Relaxed point defects in TlDyP2Se6 (P21)

Each is one defect in a periodic cell, named by the atoms that it adds and removes. Nearby atoms may have rearranged, and its site needn't be the most stable one. Unless it was free, the lattice is the bulk crystal's, which may come from another functional.

One interstitial Se atom (Dy6P12Se37Tl6, charge +2), loosely relaxed in r2SCAN+rVV10:
61
Lattice="6.7501 7.5198 0.0135 6.5805 0 10.1815 6.9197 -7.5198 -10.1546" pbc="T T T"
Se 10.791 -3.101 -8.428
P 12.42 -1.62 -8.401
Se 6.282 -5.868 -7.378
P 11.584 0.082 -7.243
Se 9.456 -1.828 -5.26
Se 11.416 -0.592 -5.068
Tl 14.996 -0.033 -5.149
Tl 12.681 -3.866 -4.997
Tl 5.508 -3.765 -4.962
Tl 7.579 0.36 -5.028
Se 9.355 -4.326 -4.934
P 8.869 3.798 -3.026
P 8.868 -3.724 -2.81
Se 14.226 -2.075 -2.741
Se 12.884 -6.051 -2.61
Se 7.319 -2.252 -2.583
Se 12.912 1.401 -2.621
Se 6.097 1.496 -2.606
P 8.003 2.157 -1.779
Se 10.63 4.391 -1.798
Se 10.62 -3.055 -1.67
Se 9.563 0.599 -1.735
Se 16.431 0.599 -1.683
P 14.775 2.047 -1.721
Se 5.843 -0.652 -0.158
Se 12.571 -0.676 -0.16
Se 19.429 -0.615 -0.161
Dy 15.383 -1.674 0.015
Dy 4.779 2.103 0.048
Dy 11.502 2.061 0.01
Dy 8.713 5.864 -0.039
Dy 11.568 -5.408 0.064
Dy 8.59 -1.712 0.073
Se 14.342 -4.403 0.183
Se 14.339 2.964 0.249
Se 7.582 3.124 0.173
Se 10.568 4.383 1.745
Se 10.531 -3.168 1.817
P 5.423 -1.632 1.801
P 12.117 -1.643 1.797
Se 9.535 0.643 1.799
Se 2.828 0.669 1.808
Se 16.328 0.679 1.901
Se 13.983 -2.334 2.631
Se 7.258 -2.378 2.679
Se 6.051 1.615 2.722
Se 7.328 5.205 2.671
Se 12.696 1.627 2.794
P 4.589 0.045 3.023
P 11.266 0.005 3.04
Se 11.018 -0.71 5.049
Tl 7.875 -0.005 5.013
Se 11.08 6.876 5.054
Se 9.033 3.118 5.157
Se 15.73 3.069 5.151
Tl 12.149 3.829 5.214
P 8.745 3.83 7.157
Se 14.034 5.407 7.446
Se 9.46 0.668 8.429
P 7.849 2.175 8.368
Se 10.463 4.439 8.432

One interstitial Se atom (Dy6P12Se37Tl6, charge +4), relaxed in r2SCAN+rVV10:
61
Lattice="6.7501 7.5198 0.0135 6.5805 0 10.1815 6.9197 -7.5198 -10.1546" pbc="T T T"
Se 10.784 -3.079 -8.441
P 12.429 -1.616 -8.344
Se 6.276 -5.862 -7.51
P 11.523 0.045 -7.188
Tl 14.971 0.004 -5.205
Tl 5.207 -4.731 -5.112
Se 9.004 -3.99 -5.057
Se 6.9 -2.34 -5.127
Se 11.269 -0.499 -5.122
Tl 8.285 0.413 -5.076
Tl 12.399 -3.742 -4.936
P 8.836 -3.614 -2.9
P 8.903 3.879 -2.865
Se 14.309 -2.103 -2.826
Se 12.969 -6.05 -2.638
Se 6.178 1.446 -2.622
Se 12.938 1.428 -2.616
Se 7.138 -2.253 -2.532
Se 10.598 -2.935 -1.784
Se 16.483 0.715 -1.84
P 14.83 2.154 -1.768
Se 2.941 0.647 -1.712
Se 9.641 0.623 -1.699
P 8.028 2.141 -1.743
Se 10.687 4.43 -1.706
Dy 15.599 -1.63 -0.175
Se 12.699 -0.67 -0.174
Se 5.918 -0.614 -0.098
Se 19.472 -0.566 -0.086
Dy 11.603 -5.356 -0.044
Se 14.409 -4.352 0.134
Dy 4.842 2.107 0.069
Dy 11.568 2.097 0.093
Dy 8.738 5.87 0.077
Dy 8.676 -1.583 0.155
Se 7.665 3.061 0.236
Se 14.405 3.08 0.21
Se 10.581 -3.138 1.771
P 12.177 -1.641 1.752
Se 2.882 0.669 1.835
Se 16.365 0.69 1.768
Se 10.645 4.387 1.824
P 5.48 -1.607 1.851
Se 9.651 0.674 1.944
Se 14.049 -2.492 2.525
Se 7.342 -2.342 2.69
Se 7.313 5.164 2.739
Se 12.882 1.611 2.819
Se 6.07 1.651 2.828
P 11.458 0.019 3.051
P 4.63 0.051 3.08
Se 11.209 -0.881 5.049
Tl 7.859 -0.019 5.065
Se 9.133 3.034 5.12
Se 11.104 6.811 5.084
Se 15.782 3.379 5.176
Tl 12.173 3.772 5.23
P 8.823 3.796 7.099
Se 14.021 5.429 7.564
P 7.935 2.167 8.349
Se 10.573 4.422 8.337

One interstitial Se atom (Dy6P12Se37Tl6, charge -2), loosely relaxed in r2SCAN+rVV10:
61
Lattice="6.7501 7.5198 0.0135 6.5805 0 10.1815 6.9197 -7.5198 -10.1546" pbc="T T T"
P 12.424 -1.546 -8.543
Se 10.788 -3.179 -8.438
Se 6.23 -5.89 -7.399
Se 8.988 -4.799 -7.356
P 11.533 0.003 -7.183
Se 11.307 -0.719 -5.169
Tl 8.158 -0.227 -5.249
Tl 14.741 0.162 -5.153
Tl 12.38 -3.703 -5.112
Se 9.322 -4.365 -4.902
Tl 5.786 -3.741 -4.909
P 8.934 3.75 -3.069
Se 12.765 -5.943 -2.754
P 9.102 -3.65 -2.763
Se 14.218 -1.982 -2.743
Se 6.209 1.37 -2.719
Se 7.594 -2.087 -2.585
Se 12.969 1.546 -2.516
P 8.06 2.095 -1.833
Se 10.635 4.425 -1.789
Se 9.71 0.634 -1.679
Se 16.389 0.672 -1.577
P 14.831 2.242 -1.612
Se 10.75 -2.987 -1.374
Se 19.494 -0.416 -0.251
Se 5.994 -0.657 -0.178
Dy 4.785 2.063 -0.105
Dy 8.586 5.725 -0.108
Se 14.225 -4.342 0.035
Se 12.65 -0.584 -0.01
Dy 15.405 -1.687 0.065
Dy 11.607 2.101 0.1
Se 7.563 3.011 0.127
Dy 11.501 -5.348 0.159
Dy 8.721 -1.628 0.163
Se 14.342 3.14 0.368
Se 2.976 0.326 1.263
Se 10.64 4.352 1.71
P 5.474 -1.622 1.768
Se 16.282 0.595 1.86
Se 9.51 0.835 1.882
Se 10.586 -3.034 1.992
P 12.19 -1.501 1.997
Se 7.345 5.27 2.565
Se 14.062 -2.575 2.685
Se 5.865 1.641 2.691
Se 7.287 -2.278 2.768
P 4.487 -0.016 2.917
Se 12.767 1.65 2.882
P 11.232 0.122 3.135
Se 10.89 6.793 4.909
Tl 7.771 0.113 5.016
Se 10.903 -0.632 5.116
Se 8.996 3.194 5.088
Se 15.859 3.003 5.152
Tl 12.151 3.726 5.181
P 8.683 3.898 7.087
Se 14.021 5.311 7.375
P 7.727 2.245 8.238
Se 9.324 0.69 8.331
Se 10.433 4.433 8.384

One interstitial Se atom (Dy6P12Se37Tl6, charge -4), loosely relaxed in r2SCAN+rVV10:
61
Lattice="6.7501 7.5198 0.0135 6.5805 0 10.1815 6.9197 -7.5198 -10.1546" pbc="T T T"
P 12.354 -1.546 -8.54
Se 10.761 -3.2 -8.441
Se 6.199 -5.913 -7.38
Se 9.002 -4.913 -7.364
P 11.476 -0.004 -7.176
Tl 12.322 -3.801 -5.152
Se 11.261 -0.762 -5.179
Tl 14.811 0.139 -5.196
Tl 8.107 -0.196 -5.135
Se 9.27 -4.379 -4.917
Tl 5.869 -3.753 -4.883
Se 9.426 3.026 -4.943
P 9.022 3.799 -2.994
Se 6.264 1.62 -2.916
Se 12.783 -5.985 -2.774
P 9.042 -3.672 -2.76
Se 14.146 -1.972 -2.739
Se 7.553 -2.094 -2.478
Se 12.913 1.569 -2.465
P 8.06 2.166 -1.821
Se 10.72 4.485 -1.66
Se 9.728 0.709 -1.624
Se 16.366 0.656 -1.597
P 14.796 2.225 -1.589
Se 10.733 -3.037 -1.413
Se 19.468 -0.424 -0.248
Se 6.425 -0.164 -0.178
Dy 4.859 2.046 -0.177
Dy 8.593 5.707 -0.063
Se 14.183 -4.354 0.032
Se 12.622 -0.519 0.005
Dy 15.361 -1.691 0.056
Se 7.542 3.102 0.126
Dy 11.472 -5.368 0.151
Dy 8.698 -1.608 0.193
Dy 11.502 2.229 0.262
Se 14.353 3.114 0.408
Se 3.102 0.257 1.185
P 5.407 -1.944 1.471
Se 16.243 0.602 1.847
Se 9.511 0.697 1.947
Se 10.619 -3.049 1.987
P 12.214 -1.517 1.983
Se 10.314 4.161 2.053
Se 7.273 5.269 2.563
Se 14.067 -2.562 2.675
Se 7.255 -2.375 2.729
P 4.643 -0.24 2.749
Se 5.862 1.577 2.676
Se 12.767 1.64 2.956
P 11.267 0.079 3.183
Se 10.918 6.822 4.819
Tl 7.755 0.06 4.857
Se 8.974 3.261 5.085
Tl 12.151 3.901 5.078
Se 10.951 -0.676 5.161
P 8.636 3.929 7.086
Se 14.13 5.39 7.345
P 7.726 2.249 8.23
Se 9.345 0.748 8.286
Se 10.385 4.481 8.368

One interstitial Se atom (Dy6P12Se37Tl6, charge +1, atomic moments summing to 0.7 μB), loosely relaxed in r2SCAN+rVV10:
61
Lattice="6.7501 7.5198 0.0135 6.5805 0 10.1815 6.9197 -7.5198 -10.1546" pbc="T T T"
Se 10.765 -3.068 -8.467
P 12.384 -1.583 -8.386
Se 6.35 -5.803 -7.523
P 11.6 0.213 -7.272
Se 9.947 -1.936 -5.14
Se 11.475 -0.164 -5.093
Tl 14.927 -0.144 -5.144
Tl 5.566 -3.821 -4.981
Tl 7.726 0.097 -5.046
Se 9.082 -4.604 -4.903
Tl 12.439 -3.865 -4.932
P 8.872 3.789 -3.018
P 8.827 -3.783 -2.902
Se 14.159 -2.106 -2.727
Se 12.899 -6.072 -2.639
Se 7.336 -2.242 -2.615
Se 6.101 1.466 -2.593
Se 12.872 1.416 -2.536
P 7.998 2.148 -1.776
Se 10.615 4.394 -1.764
Se 10.582 -3.146 -1.693
Se 9.575 0.603 -1.715
Se 16.387 0.601 -1.684
P 14.75 2.08 -1.683
Se 19.417 -0.613 -0.162
Se 12.575 -0.662 -0.14
Se 5.875 -0.624 -0.142
Dy 11.57 -5.396 0.011
Dy 8.621 -1.724 0.045
Dy 15.373 -1.65 0.002
Dy 4.782 2.118 0.028
Dy 8.689 5.859 -0.023
Se 14.361 -4.387 0.143
Dy 11.502 2.064 0.063
Se 7.581 3.118 0.18
Se 14.321 3.015 0.28
Se 10.579 -3.157 1.798
P 5.437 -1.606 1.815
P 12.165 -1.63 1.827
Se 9.535 0.626 1.817
Se 2.833 0.661 1.792
Se 10.575 4.41 1.763
Se 16.335 0.756 1.855
Se 7.264 -2.358 2.699
Se 14.043 -2.282 2.677
Se 7.273 5.185 2.676
Se 12.699 1.624 2.816
Se 6.004 1.663 2.756
P 4.58 0.051 3.041
P 11.274 0.002 3.062
Tl 7.877 0.01 4.995
Se 11.006 -0.748 5.053
Se 8.992 3.159 5.11
Se 11.08 6.841 5.053
Se 15.716 3.056 5.168
Tl 12.167 3.759 5.225
P 8.715 3.843 7.115
Se 14.036 5.403 7.445
P 7.856 2.179 8.34
Se 9.462 0.669 8.422
Se 10.438 4.46 8.388

One interstitial Se atom (Dy6P12Se37Tl6, charge +3, atomic moments summing to 0.7 μB), relaxed in r2SCAN+rVV10:
61
Lattice="6.7501 7.5198 0.0135 6.5805 0 10.1815 6.9197 -7.5198 -10.1546" pbc="T T T"
Se 10.783 -3.089 -8.443
P 12.421 -1.614 -8.358
Se 6.302 -5.881 -7.535
P 11.56 0.059 -7.189
Tl 14.927 0.026 -5.223
Se 6.992 -2.278 -5.143
Se 11.31 -0.544 -5.14
Tl 8.361 0.469 -5.077
Tl 5.183 -4.694 -5.015
Se 9.023 -4.01 -5.046
Tl 12.414 -3.743 -4.95
P 8.838 -3.649 -2.889
P 8.872 3.888 -2.902
Se 14.302 -2.092 -2.814
Se 12.966 -6.047 -2.642
Se 6.177 1.442 -2.615
Se 7.17 -2.259 -2.528
Se 12.964 1.352 -2.518
Se 10.6 -2.961 -1.77
Se 16.51 0.706 -1.809
P 8.029 2.15 -1.751
Se 2.936 0.646 -1.727
Se 9.644 0.626 -1.705
P 14.837 2.122 -1.728
Se 10.663 4.42 -1.724
Dy 15.598 -1.623 -0.164
Se 12.688 -0.685 -0.165
Se 5.915 -0.606 -0.11
Se 19.432 -0.611 -0.122
Dy 11.633 -5.383 -0.015
Se 14.421 -4.354 0.129
Dy 8.685 -1.593 0.146
Dy 4.839 2.109 0.054
Dy 11.579 2.083 0.093
Dy 8.715 5.864 0.061
Se 7.654 3.062 0.231
Se 14.413 3.096 0.23
Se 10.587 -3.154 1.794
P 12.182 -1.659 1.766
P 5.467 -1.596 1.839
Se 2.875 0.677 1.822
Se 16.384 0.687 1.778
Se 10.637 4.394 1.807
Se 9.656 0.664 1.949
Se 14.088 -2.447 2.512
Se 7.324 -2.331 2.683
Se 7.313 5.173 2.72
Se 6.071 1.649 2.813
Se 12.885 1.608 2.808
P 11.467 0.012 3.056
P 4.619 0.061 3.072
Se 11.246 -0.879 5.053
Tl 7.866 -0.045 5.076
Se 9.068 3.042 5.101
Se 15.646 3.459 5.149
Se 11.09 6.846 5.08
Tl 12.149 3.78 5.233
P 8.803 3.799 7.086
Se 13.995 5.432 7.595
P 7.931 2.17 8.341
Se 10.557 4.418 8.324

One interstitial Se atom (Dy6P12Se37Tl6, charge -1, atomic moments summing to 0.6 μB), loosely relaxed in r2SCAN+rVV10:
61
Lattice="6.7501 7.5198 0.0135 6.5805 0 10.1815 6.9197 -7.5198 -10.1546" pbc="T T T"
P 12.368 -1.56 -8.506
Se 10.751 -3.179 -8.386
Se 6.196 -5.919 -7.381
Se 9.028 -5.002 -7.243
P 11.47 0.004 -7.175
Se 11.214 -0.748 -5.177
Tl 8.12 -0.035 -5.168
Tl 14.71 0.044 -5.17
Tl 12.448 -3.69 -5.079
Tl 5.727 -3.783 -4.946
Se 9.416 -4.543 -4.829
P 8.928 3.788 -3.06
P 9.049 -3.651 -2.799
Se 12.813 -5.954 -2.717
Se 7.55 -2.092 -2.661
Se 14.217 -2.014 -2.714
Se 6.187 1.417 -2.693
Se 12.942 1.509 -2.537
P 8.056 2.124 -1.831
Se 10.639 4.443 -1.79
Se 9.68 0.637 -1.706
P 14.808 2.217 -1.655
Se 16.388 0.672 -1.623
Se 10.723 -2.996 -1.456
Se 5.971 -0.642 -0.189
Se 19.452 -0.469 -0.233
Se 12.643 -0.588 -0.068
Dy 4.81 2.088 -0.079
Dy 8.592 5.768 -0.102
Dy 11.522 -5.378 0.116
Se 14.258 -4.353 0.094
Dy 15.411 -1.659 0.053
Dy 8.694 -1.646 0.114
Dy 11.574 2.112 0.074
Se 7.594 3.043 0.14
Se 14.322 3.138 0.313
Se 2.968 0.4 1.345
Se 10.612 4.391 1.707
P 5.471 -1.611 1.763
Se 16.271 0.636 1.815
Se 10.595 -3.075 1.929
P 12.179 -1.54 1.904
Se 9.566 0.73 1.852
Se 7.311 5.259 2.56
Se 7.284 -2.294 2.737
Se 14.035 -2.311 2.71
Se 5.931 1.651 2.706
Se 12.761 1.667 2.843
P 4.541 0.009 2.954
P 11.295 0.093 3.125
Se 10.931 6.814 4.937
Tl 7.823 0.093 5.019
Se 10.975 -0.673 5.092
Se 15.85 3.076 5.141
Se 9.019 3.188 5.12
Tl 12.162 3.758 5.186
P 8.707 3.89 7.12
Se 14.02 5.349 7.389
P 7.765 2.242 8.289
Se 9.363 0.693 8.357
Se 10.451 4.458 8.402

One interstitial Se atom (Dy6P12Se37Tl6, charge -3, atomic moments summing to 0.6 μB), relaxed in r2SCAN+rVV10:
61
Lattice="6.7501 7.5198 0.0135 6.5805 0 10.1815 6.9197 -7.5198 -10.1546" pbc="T T T"
P 12.296 -1.559 -8.488
Se 10.727 -3.197 -8.408
Se 6.181 -5.952 -7.368
Se 9.059 -5.153 -7.284
P 11.413 0.006 -7.164
Se 11.17 -0.791 -5.186
Tl 14.776 0.013 -5.187
Tl 12.373 -3.809 -5.12
Tl 8.092 0.017 -5.067
Tl 5.878 -3.779 -4.942
Se 9.349 -4.547 -4.832
P 9.022 3.845 -2.985
Se 6.24 1.664 -2.888
P 8.98 -3.647 -2.809
Se 12.814 -6.006 -2.722
Se 14.131 -2.013 -2.708
Se 7.512 -2.066 -2.551
Se 12.878 1.556 -2.492
P 8.057 2.202 -1.828
Se 16.353 0.672 -1.651
Se 9.699 0.721 -1.636
P 14.766 2.223 -1.643
Se 10.716 4.508 -1.641
Se 10.697 -3.043 -1.508
Se 19.419 -0.496 -0.224
Se 6.374 -0.187 -0.197
Dy 4.86 2.063 -0.156
Dy 15.37 -1.659 0.029
Se 12.616 -0.52 -0.045
Dy 8.591 5.725 -0.031
Dy 11.506 -5.397 0.093
Se 14.221 -4.365 0.086
Dy 8.673 -1.612 0.149
Se 7.549 3.108 0.134
Dy 11.48 2.251 0.251
Se 14.341 3.127 0.349
Se 3.068 0.322 1.289
P 5.406 -1.953 1.469
Se 16.24 0.655 1.794
Se 10.645 -3.094 1.921
P 12.206 -1.547 1.905
Se 9.563 0.64 1.93
Se 10.274 4.182 2.058
Se 7.232 5.241 2.569
Se 7.273 -2.382 2.704
Se 14.082 -2.262 2.705
Se 5.924 1.566 2.682
P 4.689 -0.237 2.784
Se 12.773 1.652 2.915
P 11.321 0.058 3.167
Se 10.963 6.826 4.847
Tl 7.819 0.041 4.867
Se 11.024 -0.707 5.135
Se 8.991 3.258 5.105
Tl 12.172 3.914 5.073
Se 16.019 3.105 5.234
P 8.651 3.915 7.11
Se 14.122 5.421 7.368
Se 9.369 0.739 8.314
P 7.756 2.243 8.276
Se 10.397 4.498 8.375

Dy in place of one Tl atom (Dy7P12Se36Tl5, charge +2), loosely relaxed in r2SCAN+rVV10:
60
Lattice="6.7501 7.5198 0.0135 6.5805 0 10.1815 6.9197 -7.5198 -10.1546" pbc="T T T"
Se 10.861 -3.039 -8.356
P 12.439 -1.506 -8.28
Se 6.373 -5.849 -7.25
P 11.582 0.139 -7.066
Tl 8.02 0.029 -5.131
Dy 14.56 0.112 -5.145
Se 9.118 -4.633 -5.021
Tl 12.315 -3.838 -4.972
Tl 5.476 -3.697 -4.957
Se 11.476 -0.606 -5.04
P 8.884 -3.781 -3.019
P 8.887 3.802 -2.995
Se 14.31 -1.962 -2.913
Se 13.07 1.283 -2.851
Se 7.451 -2.186 -2.758
Se 12.904 -6.07 -2.633
Se 6.155 1.461 -2.593
Se 10.627 -3.108 -1.8
P 14.813 2.089 -1.783
Se 10.675 4.363 -1.78
Se 9.608 0.633 -1.683
Se 16.472 0.641 -1.658
P 8.016 2.168 -1.733
Se 12.656 -0.64 -0.178
Se 5.831 -0.65 -0.147
Se 19.47 -0.572 -0.072
Dy 8.742 5.88 -0.056
Dy 11.627 -5.363 0.001
Dy 8.628 -1.717 0.001
Dy 15.468 -1.608 0.043
Dy 4.822 2.126 0.013
Se 14.364 -4.319 0.11
Dy 11.454 2.068 0.114
Se 14.264 3.02 0.143
Se 7.596 3.115 0.24
Se 2.783 0.727 1.668
Se 10.646 -3.13 1.757
P 5.384 -1.628 1.812
P 12.24 -1.587 1.8
Se 9.563 0.605 1.845
Se 10.535 4.381 1.754
Se 16.421 0.798 1.918
Se 7.238 -2.35 2.666
Se 14.105 -2.292 2.654
Se 12.76 1.665 2.784
Se 5.939 1.563 2.865
Se 7.359 5.378 2.871
P 4.412 0.034 2.997
P 11.352 0.041 3.055
Se 10.504 6.781 4.939
Tl 8.002 -0.035 5.024
Se 11.124 -0.66 5.061
Se 9.068 3.066 5.097
Se 15.701 3.102 5.181
Tl 12.217 3.774 5.244
P 8.78 3.846 7.055
Se 14.056 5.417 7.5
P 7.857 2.222 8.307
Se 9.481 0.728 8.376
Se 10.462 4.464 8.405

Dy in place of one Tl atom (Dy7P12Se36Tl5, charge -2), loosely relaxed in r2SCAN+rVV10:
60
Lattice="6.7501 7.5198 0.0135 6.5805 0 10.1815 6.9197 -7.5198 -10.1546" pbc="T T T"
Se 10.801 -2.951 -8.38
P 12.357 -1.369 -8.064
Se 6.742 -6.078 -6.796
P 11.624 0.248 -6.59
Tl 8.51 0.045 -5.742
Tl 12.241 -3.946 -4.972
Se 9.065 -4.566 -4.905
Tl 5.656 -3.757 -4.912
Se 11.853 -0.827 -4.639
Dy 14.671 0.034 -4.551
P 8.805 -3.57 -2.987
Se 7.554 -1.81 -2.971
P 8.846 3.896 -2.973
Se 14.15 -2.347 -2.874
Se 6.194 1.449 -2.656
Se 13.224 1.457 -2.466
Se 16.557 -0.028 -2.333
Se 10.647 -3.008 -1.842
P 8.02 2.206 -1.772
Se 10.611 4.47 -1.752
Se 2.868 0.577 -1.722
Se 9.696 0.76 -1.749
P 8.264 -5.11 -1.505
Dy 10.939 -5.742 -0.61
Dy 15.463 -1.615 -0.156
Se 12.55 -0.687 -0.174
Se 5.91 -0.577 -0.18
Dy 8.766 -1.515 -0.033
Dy 4.796 2.105 0.022
Dy 11.607 2.108 0.039
Se 14.167 -4.465 0.107
Se 7.269 -3.894 0.1
Se 19.459 -0.486 0.128
Dy 8.589 5.871 0.076
Se 7.571 3.107 0.216
Se 16.069 0.637 1.252
Se 2.775 0.761 1.65
Se 10.526 -3.169 1.724
Se 10.598 4.43 1.744
P 12.133 -1.671 1.791
P 5.414 -1.527 1.788
Se 9.597 0.732 1.824
Se 13.974 -2.39 2.643
Se 12.815 1.627 2.734
Se 7.22 -2.166 2.772
Se 5.961 1.612 2.777
Se 7.336 5.297 2.849
P 4.425 0.087 2.945
P 11.359 0.032 3.033
Se 11.103 -0.659 5.029
Se 10.653 6.95 4.976
Tl 7.962 -0.026 5.05
Se 9.122 2.96 5.142
Se 15.703 3.255 5.187
Tl 12.209 3.81 5.183
P 8.774 3.629 7.14
Se 6.016 1.237 7.412
Se 13.939 5.444 7.54
P 7.792 2.058 8.389
Se 10.484 4.244 8.421

Dy in place of one Tl atom (Dy7P12Se36Tl5, charge +1, atomic moments summing to 0.6 μB), loosely relaxed in r2SCAN+rVV10:
60
Lattice="6.7501 7.5198 0.0135 6.5805 0 10.1815 6.9197 -7.5198 -10.1546" pbc="T T T"
Se 10.839 -3.038 -8.353
P 12.373 -1.45 -8.193
Se 6.319 -5.892 -7.214
P 11.43 0.152 -6.926
Tl 8.121 0.002 -5.181
Dy 14.482 0.104 -5.119
Se 9.073 -4.586 -5.037
Tl 12.309 -3.867 -4.956
Tl 5.518 -3.716 -4.981
Se 11.688 -0.752 -4.859
P 8.871 -3.74 -3.035
P 8.897 3.805 -2.98
Se 14.298 -2.03 -2.901
Se 7.456 -2.123 -2.77
Se 13.031 1.314 -2.823
Se 12.937 -6.096 -2.642
Se 6.164 1.46 -2.598
Se 10.621 -3.113 -1.803
Se 16.43 0.666 -1.809
P 14.789 2.14 -1.8
Se 10.668 4.378 -1.751
Se 9.616 0.641 -1.688
P 8.02 2.168 -1.729
Se 12.645 -0.639 -0.195
Se 5.848 -0.642 -0.136
Dy 11.61 -5.432 -0.03
Dy 8.648 -1.702 -0.004
Dy 15.502 -1.557 0.016
Se 19.474 -0.594 -0.018
Dy 4.819 2.134 0.031
Dy 8.709 5.873 -0.006
Se 14.366 -4.325 0.121
Dy 11.482 2.064 0.096
Se 14.234 3.095 0.12
Se 7.594 3.108 0.246
Se 16.365 0.787 1.578
Se 10.65 -3.144 1.737
Se 2.781 0.729 1.671
P 5.388 -1.618 1.821
P 12.232 -1.592 1.783
Se 9.569 0.62 1.841
Se 10.549 4.377 1.768
Se 14.102 -2.283 2.629
Se 7.245 -2.332 2.676
Se 12.78 1.654 2.776
Se 5.941 1.566 2.853
Se 7.336 5.386 2.876
P 4.407 0.041 3.002
P 11.361 0.04 3.044
Se 10.499 6.808 4.944
Se 11.138 -0.667 5.047
Tl 8.01 -0.022 5.028
Se 9.099 3.046 5.113
Se 15.722 3.102 5.195
Tl 12.225 3.783 5.232
P 8.802 3.821 7.076
Se 14.059 5.419 7.508
P 7.874 2.203 8.332
Se 9.495 0.704 8.403
Se 10.491 4.459 8.403

Dy in place of one Tl atom (Dy7P12Se36Tl5, charge -1, atomic moments summing to 0.6 μB), relaxed in r2SCAN+rVV10:
60
Lattice="6.7501 7.5198 0.0135 6.5805 0 10.1815 6.9197 -7.5198 -10.1546" pbc="T T T"
Se 10.8 -2.983 -8.394
P 12.321 -1.378 -8.098
Se 6.406 -5.998 -6.997
P 11.378 0.167 -6.692
Tl 8.334 -0.072 -5.272
Se 8.95 -4.558 -5.005
Tl 12.172 -3.923 -4.956
Tl 5.584 -3.738 -4.987
Dy 14.512 0.104 -4.822
Se 11.774 -0.862 -4.719
P 8.778 -3.786 -2.967
Se 14.214 -2.214 -2.902
P 8.888 3.844 -2.946
Se 7.485 -2.054 -2.786
Se 12.945 1.437 -2.703
Se 6.165 1.472 -2.601
Se 16.393 0.457 -2.289
Se 10.594 -3.156 -1.832
Se 2.936 0.642 -1.734
Se 9.611 0.678 -1.686
P 8.011 2.19 -1.724
Se 10.645 4.423 -1.714
P 14.792 2.083 -1.644
Dy 11.506 -5.544 -0.264
Se 12.59 -0.644 -0.246
Dy 15.515 -1.496 -0.122
Se 5.889 -0.585 -0.135
Dy 8.684 -1.675 0.002
Se 19.501 -0.607 0.047
Dy 4.811 2.155 0.048
Se 14.308 -4.394 0.105
Dy 11.539 2.098 0.073
Se 14.022 3.423 0.147
Dy 8.676 5.874 0.067
Se 7.585 3.127 0.257
Se 16.279 0.812 1.177
Se 10.672 -3.194 1.698
P 12.225 -1.62 1.739
Se 2.782 0.76 1.69
P 5.416 -1.553 1.825
Se 10.587 4.42 1.801
Se 9.605 0.644 1.853
Se 14.122 -2.27 2.551
Se 12.855 1.61 2.728
Se 7.24 -2.219 2.767
Se 5.969 1.614 2.822
Se 7.31 5.395 2.915
P 11.407 0.025 3.026
P 4.437 0.085 2.987
Se 11.178 -0.685 5.026
Tl 8.057 -0.014 5.011
Se 10.576 6.911 4.967
Se 9.153 3.018 5.117
Se 15.729 3.132 5.232
Tl 12.264 3.791 5.195
P 8.816 3.743 7.094
Se 6.075 1.322 7.427
Se 14.034 5.446 7.519
P 7.883 2.128 8.345
Se 10.516 4.408 8.384

Dy in place of one P atom (Dy7P11Se36Tl6, charge +2), loosely relaxed in r2SCAN+rVV10:
60
Lattice="6.7501 7.5198 0.0135 6.5805 0 10.1815 6.9197 -7.5198 -10.1546" pbc="T T T"
Se 10.76 -3.115 -8.295
P 12.416 -1.669 -8.183
Se 6.239 -5.899 -7.281
P 11.519 0.042 -7.026
Tl 7.96 0.165 -5.271
Tl 14.935 -0.109 -5.07
Se 9.271 -4.352 -4.975
Tl 12.558 -3.895 -4.865
Tl 5.487 -3.824 -4.943
Se 11.295 -0.461 -4.861
P 9.485 -2.604 -3.66
P 8.82 3.853 -3.001
Se 7.492 -2.085 -2.816
Se 12.669 1.306 -2.755
Se 14.301 -2.161 -2.725
Se 6.062 1.454 -2.593
Se 12.912 -6.171 -2.544
Dy 8.276 -4.992 -2.34
Se 9.51 0.668 -1.771
P 7.927 2.185 -1.779
Se 10.594 4.447 -1.792
Se 10.567 -3.031 -1.698
Se 2.901 0.58 -1.67
Se 16.521 0.496 -1.503
Se 12.678 -0.629 -0.242
Se 5.836 -0.607 -0.142
Dy 11.511 2.1 -0.123
Dy 15.488 -1.661 0.007
Dy 8.614 -1.59 -0.008
Se 19.499 -0.758 0.035
Se 13.961 3.472 0.049
Dy 11.631 -5.614 0.077
Dy 4.76 2.088 0.108
Dy 8.738 5.844 0.077
Se 14.373 -4.455 0.228
Se 7.553 3.122 0.199
Se 10.601 -3.137 1.573
P 12.226 -1.621 1.712
P 5.441 -1.622 1.824
Se 9.58 0.695 1.77
Se 10.613 4.366 1.796
Se 2.833 0.626 1.903
Se 16.362 0.632 1.923
Se 12.837 1.627 2.6
Se 7.312 -2.357 2.708
Se 14.01 -2.354 2.686
P 11.362 0.045 2.922
Se 6.036 1.607 2.88
Se 7.311 5.106 2.882
P 4.595 -0.006 3.119
Se 11.159 -0.579 4.968
Tl 7.949 -0.213 4.965
Tl 12.128 3.642 5.148
Se 11.09 6.743 5.113
Se 8.958 2.902 5.219
Se 15.717 3.215 5.152
P 8.774 3.707 7.221
Se 13.954 5.451 7.453
P 7.866 2.078 8.443
Se 10.52 4.332 8.451
